Relaxed crystal structures

K9Y3Si12O32F2 (P-1), relaxed in r2SCAN:
{"group": "P-1", "cell": {"a": 6.841, "b": 11.37, "c": 11.392, "alpha": 87.68, "beta": 89.88, "gamma": 80.53}, "sites": [["K", "1a", 0, 0, 0], ["K", "2i", 0.2283, 0.3866, 0.9819], ["K", "2i", 0.3275, 0.1956, 0.2232], ["K", "2i", 0.3368, 0.1541, 0.7861], ["K", "2i", 0.4802, 0.6699, 0.4879], ["Y", "1f", 0.5, 0, 0.5], ["Y", "2i", 0.0123, 0.5118, 0.6623], ["Si", "2i", 0.0574, 0.2322, 0.5107], ["Si", "2i", 0.1555, 0.9099, 0.3027], ["Si", "2i", 0.164, 0.8639, 0.6902], ["Si", "2i", 0.1894, 0.6952, 0.1614], ["Si", "2i", 0.2153, 0.665, 0.8807], ["Si", "2i", 0.4848, 0.4864, 0.2594], ["O", "2i", 0.0009, 0.6491, 0.2166], ["O", "2i", 0.0078, 0.7923, 0.6259], ["O", "2i", 0.0323, 0.3757, 0.5152], ["O", "2i", 0.0402, 0.6026, 0.8359], ["O", "2i", 0.0457, 0.9945, 0.7273], ["O", "2i", 0.1124, 0.8146, 0.4055], ["O", "2i", 0.192, 0.8372, 0.1805], ["O", "2i", 0.2012, 0.6807, 0.0208], ["O", "2i", 0.2215, 0.7965, 0.8187], ["O", "2i", 0.2734, 0.162, 0.5415], ["O", "2i", 0.31, 0.4253, 0.3144], ["O", "2i", 0.336, 0.5121, 0.6513], ["O", "2i", 0.3418, 0.9692, 0.3328], ["O", "2i", 0.3565, 0.8743, 0.6165], ["O", "2i", 0.4027, 0.6269, 0.2156], ["O", "2i", 0.4347, 0.5829, 0.8617], ["F", "2i", 0.2465, 0.1597, 0.0047]]}

Y3Si3O10F (P21/c), relaxed in r2SCAN:
{"group": "P2_1/c", "cell": {"a": 7.331, "b": 11.161, "c": 11.934, "beta": 120.31}, "sites": [["Y", "4e", 0.0942, 0.2293, 0.1887], ["Y", "4e", 0.2444, 0.0318, 0.9817], ["Y", "4e", 0.3051, 0.098, 0.5039], ["Si", "4e", 0.2143, 0.5378, 0.2083], ["Si", "4e", 0.2165, 0.5862, 0.7407], ["Si", "4e", 0.3781, 0.7452, 0.1112], ["O", "4e", 0.0064, 0.6045, 0.1924], ["O", "4e", 0.011, 0.144, 0.8032], ["O", "4e", 0.1513, 0.0246, 0.1379], ["O", "4e", 0.1546, 0.0885, 0.6295], ["O", "4e", 0.2139, 0.6807, 0.4835], ["O", "4e", 0.3035, 0.6093, 0.1234], ["O", "4e", 0.3501, 0.55, 0.8918], ["O", "4e", 0.3875, 0.6772, 0.7317], ["O", "4e", 0.3957, 0.5218, 0.361], ["O", "4e", 0.3965, 0.2274, 0.3798], ["F", "4e", 0.2554, 0.2153, 0.0602]]}
